Relaxed structures from a DFT study of these cases:
- solid BiBr3; molecular crystal, 4 formula units per primitive cell
- gaseous BiBr3; 4 formula units per primitive cell

They can include metastable forms, forms that only their symmetry keeps from distorting, and reference structures, such as a clean host or a free molecule. Many lattices were held, and may come from another functional.

The crystal (BiBr3), relaxed in rev-vdW-DF2 with the lattice free:
{"group": "P2_1/c", "cell": {"a": 6.77, "b": 9.674, "c": 8.028, "beta": 108.11}, "sites": [["Bi", "4e", 0.4886, 0.2099, 0.861], ["Br", "4e", 0.1687, 0.2414, 0.0412], ["Br", "4e", 0.2753, 0.5839, 0.8315], ["Br", "4e", 0.2848, 0.5573, 0.308]]}

A free molecule (1 Bi and 3 Br atoms), relaxed in rev-vdW-DF2:
4
pbc="F F F"
Br -2.077 0.827 -0.624
Br 0.652 -2.069 -0.825
Br 0.911 0.718 2.011
Bi 0.514 0.524 -0.562
